Relaxed structures from a DFT study of the etch step (*O)Si(CH3)3 + HF(g) + H2O(g) → *OH + H2O(g) + SiF(CH3)3(g) (HF breaking the last Si-O back bond, with H2O as the proton's relay) on α-cristobalite SiO2(101) with 2.4 OSiMe3 and 2.4 OH per nm²

They can include metastable forms and reference structures, such as a clean host or a free molecule. Learned potentials proposed many of the starting structures, and made any amorphous part.

A slab (C12FH51O65Si36), relaxed in r2SCAN+rVV10 with the first 40 atoms held:
165
Lattice="12.8567 0 0 -2.0524 12.6918 0 0 0 27.5" pbc="T T F"
H 7.08 2.814 6
H 3.353 5.987 6
H -0.375 9.16 6
H 8.755 12.333 6
H 1.73 0.184 6.474
H 10.859 3.357 6.474
H 7.132 6.53 6.474
H 3.405 9.703 6.474
O 5.86 1.102 7.332
O 2.133 4.275 7.332
O 11.262 7.448 7.332
O 7.535 10.621 7.332
Si 6.589 2.542 7.355
Si 2.862 5.715 7.355
Si -0.866 8.888 7.355
Si 8.264 12.061 7.355
Si 2.254 0.295 7.843
O 9.267 0.518 7.773
Si 11.383 3.467 7.843
O 5.539 3.691 7.773
Si 7.656 6.64 7.843
O 1.812 6.864 7.773
Si 3.929 9.813 7.843
O 10.941 10.037 7.773
O 0 2.816 7.898
O 9.129 5.989 7.898
O 5.402 9.162 7.898
O 1.675 12.335 7.898
Si 5.232 0.017 8.345
O 2.383 1.84 8.29
Si 1.505 3.19 8.345
O 11.512 5.013 8.29
Si 10.634 6.363 8.345
O 7.785 8.186 8.29
Si 6.907 9.536 8.345
O 4.058 11.358 8.29
O 7.806 2.577 8.414
O 4.078 5.75 8.414
O 0.351 8.923 8.414
O 9.481 12.096 8.414
Si 9.102 1.724 8.831
Si 5.377 4.892 8.848
Si 1.649 8.067 8.839
O 10.41 2.671 8.867
O 6.682 5.847 8.865
O 2.956 9.015 8.865
Si 10.78 11.233 8.852
O -0.778 12.196 8.868
O 5.267 0.644 9.831
O 1.52 3.808 9.846
O 10.675 7.003 9.828
O 6.936 10.164 9.84
O 8.87 1.123 10.304
O 5.191 4.302 10.337
O 1.43 7.469 10.317
O 10.621 10.612 10.341
Si 4.803 0.242 11.327
O 9.578 5.137 11.274
Si 10.242 6.61 11.33
O 5.839 8.279 11.267
Si 6.477 9.761 11.336
O 2.076 11.467 11.251
O 0.431 1.981 11.361
Si 1.112 3.448 11.367
O 11.075 0.579 11.647
Si 9.582 1.187 11.744
O 3.629 6.922 11.678
O 3.724 1.32 11.848
O 7.372 3.78 11.762
Si 5.865 4.356 11.806
Si 2.146 7.555 11.761
Si -1.6 10.696 11.826
O 0.021 4.49 11.946
O 9.157 7.675 11.874
O -0.11 10.095 11.903
O 5.379 10.795 11.909
O 6.086 0.297 12.306
Si 12.527 0.903 12.275
O 9.712 2.705 12.29
O 2.394 3.505 12.337
Si 8.872 4.087 12.285
O 11.518 6.68 12.308
Si 5.095 7.251 12.273
O 2.264 9.074 12.29
O 7.735 9.817 12.347
Si 1.418 10.461 12.342
O -1.535 12.228 12.339
O 5.944 5.879 12.362
O 8.701 0.3 12.748
O 4.98 3.46 12.805
O 1.265 6.689 12.79
Si 5.284 12.121 12.84
Si 3.622 2.578 12.857
Si -0.091 5.816 12.868
Si 8.971 8.927 12.878
O 10.299 9.878 12.859
O 12.395 1.364 13.84
O 8.922 4.633 13.809
O 5.037 7.842 13.784
O 1.576 11.155 13.772
H 4.624 8.701 13.921
H 8.369 5.381 14.049
H 12.025 2.227 14.051
O 3.366 2.081 14.356
O -0.316 5.44 14.415
O 8.722 8.422 14.373
O 5.112 11.728 14.386
H -0.071 8.509 14.468
H 10.359 10.957 14.546
H 0.951 11.177 14.519
H 7.517 2.167 14.596
H 11.094 8.197 14.869
H 10.357 12.461 14.911
H 5.843 1.74 14.957
H 3.784 5.041 15.189
H 6.799 6.132 15.241
H 9.76 0.568 15.33
C 6.862 1.716 15.346
C -0.745 8.149 15.252
H 6.364 9.931 15.269
O 10.502 11.572 15.284
H 0.86 3.602 15.389
H 2.183 6.876 15.63
H 5.175 4.093 15.711
H -0.956 11.462 15.663
Si 5.359 12.673 15.744
Si -0.242 6.431 15.762
Si 3.147 2.727 15.872
C 4.128 4.314 15.929
Si 8.034 8.182 15.868
F 0.006 11.377 15.888
H 8.334 5.68 16.04
C 7.515 6.4 16.026
C 9.233 0.062 16.144
H 0.835 1.972 16.087
C 1.319 2.951 16.135
H -0.659 8.845 16.09
C 6.524 9.241 16.097
H 6.906 2.354 16.233
H 5.629 8.623 16.189
H 7.653 11.784 16.294
C 1.495 6.547 16.412
H 10.463 5.585 16.639
H 1.865 5.607 16.817
H 3.308 11.804 16.779
H 4.082 4.792 16.91
H 3.318 0.538 16.982
C 11.489 5.634 17.009
H 6.977 6.286 16.972
H 9.612 9.677 17.036
H 6.622 9.831 17.009
H 9.389 0.653 17.051
H 1.118 3.37 17.124
C 4.35 11.89 17.093
H 4.827 1.441 17.18
C 3.743 1.529 17.155
H 11.819 4.611 17.199
H 1.525 7.294 17.211
H 10.161 8.003 17.164
C 9.281 8.643 17.166
H 4.71 10.887 17.32
H 11.485 6.168 17.962
H 4.376 12.476 18.014
H 3.413 1.864 18.142
H 8.813 8.566 18.151

A slab (C12FH51O65Si36), relaxed in r2SCAN+rVV10 with the first 40 atoms held:
165
Lattice="12.8567 0 0 -2.0524 12.6918 0 0 0 27.5" pbc="T T F"
H 7.08 2.814 6
H 3.353 5.987 6
H -0.375 9.16 6
H 8.755 12.333 6
H 1.73 0.184 6.474
H 10.859 3.357 6.474
H 7.132 6.53 6.474
H 3.405 9.703 6.474
O 5.86 1.102 7.332
O 2.133 4.275 7.332
O 11.262 7.448 7.332
O 7.535 10.621 7.332
Si 6.589 2.542 7.355
Si 2.862 5.715 7.355
Si -0.866 8.888 7.355
Si 8.264 12.061 7.355
Si 2.254 0.295 7.843
O 9.267 0.518 7.773
Si 11.383 3.467 7.843
O 5.539 3.691 7.773
Si 7.656 6.64 7.843
O 1.812 6.864 7.773
Si 3.929 9.813 7.843
O 10.941 10.037 7.773
O 0 2.816 7.898
O 9.129 5.989 7.898
O 5.402 9.162 7.898
O 1.675 12.335 7.898
Si 5.232 0.017 8.345
O 2.383 1.84 8.29
Si 1.505 3.19 8.345
O 11.512 5.013 8.29
Si 10.634 6.363 8.345
O 7.785 8.186 8.29
Si 6.907 9.536 8.345
O 4.058 11.358 8.29
O 7.806 2.577 8.414
O 4.078 5.75 8.414
O 0.351 8.923 8.414
O 9.481 12.096 8.414
Si 9.104 1.723 8.835
Si 5.377 4.892 8.845
Si 1.649 8.068 8.835
O 10.411 2.671 8.866
O 6.682 5.845 8.865
O 2.956 9.016 8.865
Si 10.781 11.233 8.855
O -0.777 12.196 8.865
O 5.256 0.638 9.838
O 10.671 7.001 9.829
O 6.937 10.162 9.839
O 1.514 3.804 9.851
O 8.887 1.126 10.313
O 5.183 4.293 10.331
O 1.427 7.459 10.307
O 10.626 10.622 10.344
O 9.628 5.066 11.234
O 5.878 8.227 11.234
O 2.114 11.416 11.24
Si 4.831 0.194 11.335
O 0.497 1.898 11.317
Si 10.261 6.553 11.323
Si 6.506 9.713 11.33
Si 1.132 3.384 11.365
O 3.652 6.896 11.628
O 11.099 0.589 11.665
O 7.388 3.766 11.712
Si 2.16 7.501 11.74
Si 9.594 1.162 11.758
Si 5.881 4.33 11.788
Si -1.593 10.652 11.834
O 3.744 1.233 11.925
O 9.152 7.563 11.917
O -0.086 10.075 11.859
O 5.393 10.716 11.934
O 0.027 4.373 12.011
Si 5.111 7.221 12.244
O 6.127 0.243 12.293
Si 12.563 0.871 12.278
O 2.43 3.449 12.319
Si 8.878 4.067 12.266
O 11.556 6.605 12.278
O 2.255 9.007 12.316
O 7.774 9.76 12.321
Si 1.437 10.409 12.316
O 9.681 2.667 12.351
O 5.942 5.842 12.369
O -1.542 12.175 12.386
O 8.735 0.223 12.735
O 1.306 6.584 12.743
O 5.022 3.4 12.783
O 10.341 9.759 12.81
Si 5.313 12.057 12.841
Si 3.656 2.542 12.863
Si -0.068 5.745 12.871
Si 8.996 8.863 12.877
O 5.028 7.832 13.744
O 1.577 11.152 13.733
O 12.5 1.414 13.818
O 8.892 4.673 13.769
H 8.474 5.525 13.925
H 4.665 8.716 13.861
H 12.127 2.282 13.999
H -0.198 8.515 14.224
O 3.394 2.115 14.401
O -0.28 5.454 14.439
O 8.698 8.369 14.368
O 5.131 11.678 14.391
H 7.728 2.082 14.567
H 1.327 10.777 14.595
H 11.05 8.135 14.817
H 2.267 0.577 14.857
H 6.021 1.777 14.893
H 3.98 5.162 14.94
H 0.771 0.255 14.991
C -0.759 8.184 15.103
H 9.869 0.194 15.335
C 7.026 1.692 15.308
H 2.277 7.068 15.272
O 1.624 0.125 15.43
H 1.051 3.854 15.447
H 5.383 4.211 15.43
H 6.337 9.855 15.395
H 7.027 6.019 15.567
C 4.36 4.478 15.702
Si -0.106 6.554 15.698
Si 5.401 12.622 15.746
Si 3.325 2.939 15.869
Si 8.123 8.197 15.913
H -0.642 8.954 15.866
H 0.151 11.592 15.937
H 8.7 5.749 16.095
H 5.669 8.379 16.085
C 6.502 9.081 16.145
H 7.093 2.347 16.182
C 1.54 3.286 16.238
C 7.824 6.386 16.222
C 1.681 6.813 16.152
F 0.703 10.824 16.225
C 7.213 12.582 16.195
H 1.002 2.347 16.378
H 7.559 11.602 16.523
H 4.395 5.027 16.646
H 2.144 5.958 16.639
H 1.737 7.663 16.839
H 9.67 9.91 16.817
H 3.273 11.891 16.755
H 10.726 5.777 16.891
H 9.463 0.602 17.002
C 11.788 5.853 17.126
C 9.378 8.894 17.098
H 6.477 9.555 17.128
C 4.318 11.905 17.072
H 3.5 0.865 17.214
H 5.061 1.691 17.152
C 3.986 1.843 17.213
H 1.455 3.856 17.166
H 7.468 6.254 17.248
H 10.284 8.293 17.156
H 4.609 10.874 17.283
H -0.713 4.851 17.375
H -0.964 6.477 18.016
H 4.38 12.47 18.005
H 8.943 8.94 18.1
H 3.77 2.312 18.178

A slab (C12FH51O65Si36), relaxed in r2SCAN+rVV10 with the first 40 atoms held:
165
Lattice="12.8567 0 0 -2.0524 12.6918 0 0 0 27.5" pbc="T T F"
H 7.08 2.814 6
H 3.353 5.987 6
H -0.375 9.16 6
H 8.755 12.333 6
H 1.73 0.184 6.474
H 10.859 3.357 6.474
H 7.132 6.53 6.474
H 3.405 9.703 6.474
O 5.86 1.102 7.332
O 2.133 4.275 7.332
O 11.262 7.448 7.332
O 7.535 10.621 7.332
Si 6.589 2.542 7.355
Si 2.862 5.715 7.355
Si -0.866 8.888 7.355
Si 8.264 12.061 7.355
Si 2.254 0.295 7.843
O 9.267 0.518 7.773
Si 11.383 3.467 7.843
O 5.539 3.691 7.773
Si 7.656 6.64 7.843
O 1.812 6.864 7.773
Si 3.929 9.813 7.843
O 10.941 10.037 7.773
O 0 2.816 7.898
O 9.129 5.989 7.898
O 5.402 9.162 7.898
O 1.675 12.335 7.898
Si 5.232 0.017 8.345
O 2.383 1.84 8.29
Si 1.505 3.19 8.345
O 11.512 5.013 8.29
Si 10.634 6.363 8.345
O 7.785 8.186 8.29
Si 6.907 9.536 8.345
O 4.058 11.358 8.29
O 7.806 2.577 8.414
O 4.078 5.75 8.414
O 0.351 8.923 8.414
O 9.481 12.096 8.414
Si 9.104 1.724 8.837
Si 5.377 4.891 8.849
Si 1.649 8.068 8.837
Si 10.779 11.234 8.85
O 10.412 2.67 8.866
O 6.681 5.846 8.865
O 2.954 9.019 8.866
O -0.775 12.192 8.867
O 5.26 0.642 9.833
O 1.52 3.811 9.843
O 10.682 7.001 9.825
O 6.931 10.147 9.852
O 8.886 1.135 10.319
O 5.18 4.299 10.338
O 1.432 7.473 10.317
O 10.596 10.612 10.327
O 9.528 5.117 11.214
Si 4.774 0.253 11.319
O 0.401 1.953 11.295
Si 1.068 3.427 11.346
Si 10.192 6.592 11.307
O 5.784 8.29 11.28
O 2.051 11.472 11.272
Si 6.471 9.752 11.352
O 11.049 0.594 11.74
O 3.597 6.905 11.73
Si 9.562 1.213 11.78
O 3.688 1.318 11.842
O 7.332 3.763 11.797
Si 5.831 4.354 11.818
Si 2.117 7.539 11.774
O 9.08 7.639 11.818
Si -1.647 10.664 11.823
O -0.023 4.474 11.916
O -0.138 10.08 11.863
O 5.379 10.807 11.92
O 6.029 0.281 12.33
Si 12.536 0.896 12.282
O 9.675 2.729 12.328
O 2.329 3.483 12.349
Si 8.838 4.112 12.282
O 11.444 6.641 12.32
Si 5.072 7.252 12.297
O 2.242 9.069 12.302
Si 1.369 10.43 12.302
O -1.557 12.201 12.323
O 5.916 5.877 12.368
O 7.706 9.776 12.39
O 8.646 0.339 12.767
O 4.921 3.466 12.807
O 1.198 6.689 12.777
O 10.301 9.766 12.794
Si 5.259 12.131 12.846
Si 3.57 2.576 12.856
Si -0.146 5.791 12.855
Si 8.959 8.868 12.876
O 12.567 1.429 13.822
O 8.905 4.727 13.778
O 5.035 7.837 13.811
O 1.316 11.064 13.811
H 12.234 2.304 14.04
H 8.472 5.568 13.953
H 4.759 8.746 13.953
H 2.134 11.393 14.198
O 3.31 2.043 14.347
O 8.728 8.237 14.328
O -0.341 5.389 14.397
O 5.03 11.755 14.396
H 7.355 2.201 14.531
H -0.102 8.47 14.567
H 0.855 0.209 14.84
H -0.212 11.715 14.781
H 11.048 8.166 14.898
H 5.724 1.728 14.999
H 6.539 9.961 15.095
H 3.719 4.988 15.239
H 6.613 6.157 15.164
H 9.671 0.936 15.316
C 6.763 1.742 15.328
C -0.806 8.08 15.31
O -0.922 12.102 15.319
H 0.819 3.582 15.449
F 9.714 10.942 15.383
H 10.604 11.326 15.352
Si 7.421 0.045 15.725
H 5.129 4.053 15.725
H 2.104 6.852 15.693
Si -0.312 6.347 15.772
Si 8.017 8.109 15.827
Si 3.099 2.669 15.88
C 9.245 0.225 16.028
C 4.082 4.25 15.959
H 8.059 5.603 16.042
C 7.305 6.39 15.978
C 6.662 9.37 16.001
H 7.771 11.998 15.951
H 0.757 1.977 16.213
H 6.839 2.4 16.199
C 1.284 2.932 16.192
H -0.75 8.738 16.181
H 5.706 8.896 16.232
C 1.415 6.476 16.454
H 10.396 5.416 16.564
H 1.811 5.536 16.832
H 6.906 10.061 16.809
H 3.223 0.451 16.929
H 4.039 4.71 16.949
H 6.721 6.346 16.902
H 3.432 11.756 16.929
H 9.399 0.637 17.031
C 11.413 5.471 16.959
H 4.766 1.302 17.136
C 3.685 1.422 17.123
H 11.764 4.446 17.099
H 9.673 9.381 17.127
H 1.148 3.394 17.173
H 10.049 7.652 17.207
C 9.244 8.382 17.194
C 4.484 11.941 17.156
H 1.416 7.195 17.278
H 4.942 10.986 17.415
H 11.377 5.949 17.94
H 4.52 12.579 18.043
H 3.372 1.734 18.123
H 8.706 8.3 18.144

A slab (C12FH51O65Si36), relaxed in r2SCAN+rVV10 with the first 40 atoms held:
165
Lattice="12.8567 0 0 -2.0524 12.6918 0 0 0 27.5" pbc="T T F"
H 7.08 2.814 6
H 3.353 5.987 6
H -0.375 9.16 6
H 8.755 12.333 6
H 1.73 0.184 6.474
H 10.859 3.357 6.474
H 7.132 6.53 6.474
H 3.405 9.703 6.474
O 5.86 1.102 7.332
O 2.133 4.275 7.332
O 11.262 7.448 7.332
O 7.535 10.621 7.332
Si 6.589 2.542 7.355
Si 2.862 5.715 7.355
Si -0.866 8.888 7.355
Si 8.264 12.061 7.355
Si 2.254 0.295 7.843
O 9.267 0.518 7.773
Si 11.383 3.467 7.843
O 5.539 3.691 7.773
Si 7.656 6.64 7.843
O 1.812 6.864 7.773
Si 3.929 9.813 7.843
O 10.941 10.037 7.773
O 0 2.816 7.898
O 9.129 5.989 7.898
O 5.402 9.162 7.898
O 1.675 12.335 7.898
Si 5.232 0.017 8.345
O 2.383 1.84 8.29
Si 1.505 3.19 8.345
O 11.512 5.013 8.29
Si 10.634 6.363 8.345
O 7.785 8.186 8.29
Si 6.907 9.536 8.345
O 4.058 11.358 8.29
O 7.806 2.577 8.414
O 4.078 5.75 8.414
O 0.351 8.923 8.414
O 9.481 12.096 8.414
Si 9.102 1.721 8.836
Si 5.377 4.888 8.847
Si 1.65 8.068 8.845
Si 10.779 11.239 8.844
O 10.409 2.671 8.866
O 6.68 5.846 8.867
O 2.957 9.017 8.865
O -0.773 12.193 8.864
O 5.267 0.646 9.833
O 1.53 3.821 9.837
O 10.657 6.988 9.838
O 6.934 10.152 9.848
O 8.878 1.118 10.312
O 5.197 4.263 10.324
O 1.453 7.486 10.336
O 10.589 10.634 10.324
O 0.523 1.868 11.247
Si 4.9 0.194 11.339
Si 1.141 3.357 11.334
O 9.626 5.051 11.256
Si 10.257 6.539 11.336
O 5.91 8.249 11.306
O 2.238 11.39 11.282
Si 6.562 9.727 11.364
O 11.132 0.556 11.569
Si 9.642 1.145 11.731
O 3.659 6.959 11.703
O -0.041 10.134 11.684
O 7.382 3.728 11.757
Si 5.87 4.3 11.794
Si 2.149 7.517 11.793
Si -1.56 10.665 11.775
O 3.78 1.182 11.953
O 0.031 4.345 11.975
O 9.159 7.536 11.963
O 5.472 10.73 12.011
Si 12.576 0.865 12.232
O 6.215 0.282 12.264
O 9.737 2.659 12.304
O 2.433 3.414 12.29
Si 8.881 4.028 12.261
O 5.944 5.822 12.33
O 11.564 6.577 12.281
Si 5.143 7.216 12.281
O 7.865 9.771 12.313
Si 1.426 10.425 12.302
O 2.201 9.01 12.417
O -1.523 12.17 12.372
O 8.813 0.237 12.762
O 4.995 3.389 12.789
O 1.306 6.548 12.764
O 10.46 9.7 12.75
Si 3.64 2.509 12.873
Si -0.063 5.7 12.858
Si 9.081 8.865 12.884
Si 5.378 12.099 12.875
O 12.435 1.476 13.724
H 12.161 2.392 13.821
O 8.776 4.66 13.761
O 5.147 7.727 13.829
O 1.381 11.06 13.794
H 1.041 11.955 13.899
H 4.82 8.602 14.055
H 9.561 4.738 14.313
O 3.332 2.047 14.38
H 7.406 2.115 14.41
O -0.337 5.318 14.397
O 8.855 8.473 14.426
O 5.138 11.787 14.429
H -1.243 8.343 14.47
H 8.889 11.594 14.633
H 7.391 5.468 14.69
H 5.707 1.877 14.804
H 0.489 8.222 14.797
H 2.906 5.123 14.918
H 6.239 6.492 14.893
C 6.717 1.806 15.202
C -0.507 8.05 15.218
H 10.437 10.921 15.15
H 4.55 4.614 15.341
O 6.705 5.756 15.315
H 6.226 9.951 15.378
C 9.393 11.061 15.445
H 0.524 3.286 15.551
C 3.504 4.576 15.654
H 9.712 6.169 15.724
Si -0.654 6.27 15.747
Si 7.164 0.094 15.777
Si 2.953 2.811 15.826
Si 8.624 9.4 15.805
H 9.575 0.641 15.852
H 0.82 1.58 15.904
H 6.817 2.54 16.006
C 1.132 2.599 16.14
H -0.605 8.728 16.068
C 6.795 9.42 16.14
H 10.449 4.616 16.222
H 6.443 8.388 16.204
C 10.516 5.708 16.302
H 9.381 11.712 16.32
H 2.928 11.859 16.453
C 8.841 0.255 16.564
H 3.436 5.105 16.606
H 7.152 5.881 16.779
H 1.583 6.328 16.787
C 3.909 11.956 16.922
H 7.174 12.021 16.984
C 0.592 5.993 17.093
H 6.584 9.884 17.106
H 4.269 10.948 17.145
C 3.83 1.97 17.23
H 4.914 2.013 17.156
H 0.919 2.776 17.196
H 10.478 8.478 17.227
H 3.532 0.923 17.316
H 10.31 5.947 17.346
C 9.408 8.659 17.314
H 8.76 0.982 17.378
H 0.662 4.96 17.427
H 8.907 7.735 17.606
F 7.438 5.943 17.699
H 3.789 12.488 17.867
H 0.293 6.6 17.953
H 9.263 9.379 18.126
H 3.539 2.469 18.159

A slab (C9H40O64Si35), relaxed in r2SCAN+rVV10 with the first 40 atoms held:
148
Lattice="12.8567 0 0 -2.0524 12.6918 0 0 0 27.5" pbc="T T F"
H 7.08 2.814 6
H 3.353 5.987 6
H -0.375 9.16 6
H 8.755 12.333 6
H 1.73 0.184 6.474
H 10.859 3.357 6.474
H 7.132 6.53 6.474
H 3.405 9.703 6.474
O 5.86 1.102 7.332
O 2.133 4.275 7.332
O 11.262 7.448 7.332
O 7.535 10.621 7.332
Si 6.589 2.542 7.355
Si 2.862 5.715 7.355
Si -0.866 8.888 7.355
Si 8.264 12.061 7.355
Si 2.254 0.295 7.843
O 9.267 0.518 7.773
Si 11.383 3.467 7.843
O 5.539 3.691 7.773
Si 7.656 6.64 7.843
O 1.812 6.864 7.773
Si 3.929 9.813 7.843
O 10.941 10.037 7.773
O 0 2.816 7.898
O 9.129 5.989 7.898
O 5.402 9.162 7.898
O 1.675 12.335 7.898
Si 5.232 0.017 8.345
O 2.383 1.84 8.29
Si 1.505 3.19 8.345
O 11.512 5.013 8.29
Si 10.634 6.363 8.345
O 7.785 8.186 8.29
Si 6.907 9.536 8.345
O 4.058 11.358 8.29
O 7.806 2.577 8.414
O 4.078 5.75 8.414
O 0.351 8.923 8.414
O 9.481 12.096 8.414
Si 9.104 1.723 8.842
Si 5.376 4.893 8.849
Si 1.651 8.068 8.848
O 10.41 2.672 8.866
O 6.682 5.845 8.865
O 2.955 9.021 8.864
Si 10.775 11.236 8.857
O -0.773 12.187 8.866
O 5.299 0.613 9.843
O 1.521 3.794 9.847
O 10.698 6.979 9.832
O 6.921 10.179 9.824
O 8.872 1.163 10.332
O 5.16 4.333 10.347
O 1.466 7.502 10.348
O 10.54 10.675 10.356
O 5.57 8.438 11.247
Si 4.664 0.334 11.297
O 0.19 2.064 11.313
Si 0.945 3.497 11.326
O 9.301 5.265 11.258
Si 10.079 6.685 11.286
Si 6.316 9.877 11.282
O 1.803 11.624 11.263
O 3.649 1.541 11.629
O 9.03 7.864 11.624
O -0.099 4.659 11.742
O 5.268 11.027 11.705
Si 9.439 1.311 11.835
O 10.902 0.643 11.923
Si 5.726 4.467 11.857
Si 1.994 7.669 11.867
Si 11.088 10.783 11.878
O 7.2 3.823 11.952
O 3.472 7.039 12.035
O -0.288 10.15 11.952
O 9.576 2.851 12.318
O 5.852 6.019 12.316
O 2.099 9.215 12.329
O 5.81 0.312 12.441
Si 12.41 1.015 12.377
O 2.139 3.518 12.414
Si 8.717 4.22 12.353
O 11.244 6.686 12.403
Si 5.011 7.394 12.355
O 7.514 9.891 12.363
Si 1.221 10.573 12.356
O -1.665 12.323 12.371
O 8.421 0.524 12.803
Si 3.461 2.659 12.782
O 4.728 3.667 12.84
Si -0.284 5.853 12.82
O 0.981 6.862 12.824
Si 8.801 8.996 12.756
Si 5.111 12.2 12.815
O 10.105 9.942 12.856
O 5.261 8.023 13.847
O 12.476 1.61 13.884
O 8.84 4.829 13.852
O 1.324 11.185 13.852
H 12.189 2.516 14.04
H 8.674 5.768 13.993
H 4.84 8.868 14.045
H 1.143 12.122 13.983
O 3.287 1.887 14.178
O 8.479 8.244 14.17
O -0.442 5.229 14.294
O 5.033 11.555 14.289
H 7.533 8.193 14.365
H 8.088 12.03 14.637
H -0.794 8.268 14.994
H 10.489 7.525 15.284
H 7.868 10.418 15.324
H 8.042 1.605 15.386
C 7.673 11.48 15.484
H 1.793 6.777 15.704
C 11.51 7.599 15.66
Si 5.863 11.847 15.712
Si 3.327 2.079 15.829
H 1.171 3.257 15.815
H 5.481 3.304 15.821
H 4.12 4.422 15.79
Si -0.519 5.941 15.806
H 4.779 0.078 15.948
C 7.71 0.945 16.192
H 0.95 1.564 16.228
C 4.481 3.485 16.224
H 6.677 1.198 16.435
C 1.591 2.432 16.392
H 10.361 4.622 16.425
C 1.22 6.195 16.43
H 8.23 11.78 16.376
C 3.923 0.453 16.513
H 1.088 12.385 16.459
H 1.752 5.261 16.609
H 11.465 8.081 16.64
H 5.264 9.652 16.681
H 11.838 3.793 16.931
C 11.353 4.769 16.86
C 5.098 10.697 16.958
H 4.02 10.856 17.034
H 8.322 1.17 17.071
H 4.573 3.632 17.303
H 1.208 6.757 17.368
H 1.551 2.7 17.451
H 4.222 0.544 17.56
H 11.226 5.153 17.875
H 5.531 10.844 17.951

A slab (C9H40O64Si35), relaxed in r2SCAN+rVV10 with the first 40 atoms held:
148
Lattice="12.8567 0 0 -2.0524 12.6918 0 0 0 27.5" pbc="T T F"
H 7.08 2.814 6
H 3.353 5.987 6
H -0.375 9.16 6
H 8.755 12.333 6
H 1.73 0.184 6.474
H 10.859 3.357 6.474
H 7.132 6.53 6.474
H 3.405 9.703 6.474
O 5.86 1.102 7.332
O 2.133 4.275 7.332
O 11.262 7.448 7.332
O 7.535 10.621 7.332
Si 6.589 2.542 7.355
Si 2.862 5.715 7.355
Si -0.866 8.888 7.355
Si 8.264 12.061 7.355
Si 2.254 0.295 7.843
O 9.267 0.518 7.773
Si 11.383 3.467 7.843
O 5.539 3.691 7.773
Si 7.656 6.64 7.843
O 1.812 6.864 7.773
Si 3.929 9.813 7.843
O 10.941 10.037 7.773
O 0 2.816 7.898
O 9.129 5.989 7.898
O 5.402 9.162 7.898
O 1.675 12.335 7.898
Si 5.232 0.017 8.345
O 2.383 1.84 8.29
Si 1.505 3.19 8.345
O 11.512 5.013 8.29
Si 10.634 6.363 8.345
O 7.785 8.186 8.29
Si 6.907 9.536 8.345
O 4.058 11.358 8.29
O 7.806 2.577 8.414
O 4.078 5.75 8.414
O 0.351 8.923 8.414
O 9.481 12.096 8.414
Si 9.102 1.723 8.842
Si 1.652 8.069 8.849
O 10.41 2.671 8.866
Si 5.376 4.893 8.85
O 6.682 5.844 8.865
O 2.956 9.021 8.864
Si 10.775 11.236 8.858
O -0.774 12.188 8.865
O 5.29 0.616 9.843
O 1.519 3.795 9.848
O 10.687 6.977 9.833
O 6.945 10.18 9.819
O 8.857 1.161 10.33
O 5.159 4.336 10.35
O 1.468 7.507 10.35
O 10.548 10.671 10.357
O 5.597 8.418 11.223
Si 4.67 0.326 11.301
O 0.198 2.062 11.31
Si 0.952 3.495 11.331
O 9.321 5.254 11.279
Si 10.084 6.681 11.295
Si 6.328 9.864 11.267
O 1.807 11.617 11.263
O 9.031 7.854 11.647
O 3.655 1.525 11.661
O 5.26 11.007 11.653
Si 9.436 1.29 11.829
O -0.091 4.65 11.766
O 10.905 0.632 11.883
O 7.205 3.823 11.942
Si 5.73 4.466 11.858
Si 2.004 7.673 11.867
Si 11.091 10.784 11.881
O 3.486 7.05 12.024
O -0.285 10.153 11.968
O 9.567 2.825 12.329
O 5.854 6.014 12.328
Si 5.025 7.397 12.348
O 2.101 9.217 12.339
O 5.827 0.297 12.433
Si 12.403 1.011 12.361
O 2.15 3.511 12.417
Si 8.721 4.203 12.361
O 11.263 6.696 12.396
O 7.513 9.893 12.361
Si 1.226 10.577 12.366
O -1.664 12.324 12.369
O 8.437 0.475 12.796
Si 3.469 2.656 12.801
O 4.739 3.661 12.844
Si -0.273 5.86 12.829
O 1.001 6.856 12.824
Si 8.799 9 12.767
Si 5.119 12.159 12.785
O 10.103 9.947 12.857
O 5.277 8.05 13.828
O 12.435 1.606 13.868
O 8.837 4.8 13.866
O 1.336 11.2 13.858
H 12.138 2.509 14.02
H 8.663 5.736 14.012
H 4.899 8.922 14
H 1.167 12.139 13.986
O 3.298 1.909 14.214
O 8.473 8.273 14.192
O 5.042 11.456 14.231
O -0.442 5.27 14.315
H 7.525 8.217 14.377
H 8.029 11.988 14.841
H -0.731 8.329 14.863
H 10.535 7.664 15.238
H 6.574 1.362 15.5
H 8.318 1.595 15.462
H 1.041 3.367 15.644
C 11.568 7.719 15.581
H 7.729 10.418 15.592
H 3.999 4.552 15.693
H 1.813 6.837 15.723
C 7.533 11.489 15.678
Si 5.716 11.885 15.701
Si 3.208 2.212 15.849
Si -0.516 6.042 15.799
C 7.516 1.028 15.942
H 5.352 3.454 15.951
H 0.815 1.693 16.137
C 4.317 3.657 16.234
C 1.439 2.575 16.283
H 4.763 0.357 16.379
H 10.314 4.811 16.445
C 1.218 6.269 16.443
H -1.285 8.258 16.532
H 1.033 12.513 16.478
H 1.731 5.327 16.636
H 8.013 11.837 16.598
C 3.762 0.652 16.696
H 5.024 9.788 16.798
C 11.305 4.945 16.885
H 3.742 10.995 16.908
H 7.5 1.302 17
H 11.757 3.958 17
C 4.822 10.851 16.962
H 1.347 2.898 17.323
H 4.299 3.892 17.301
H 1.201 6.838 17.376
H 3.781 0.785 17.78
H 11.179 5.375 17.882
H 5.145 11.093 17.977
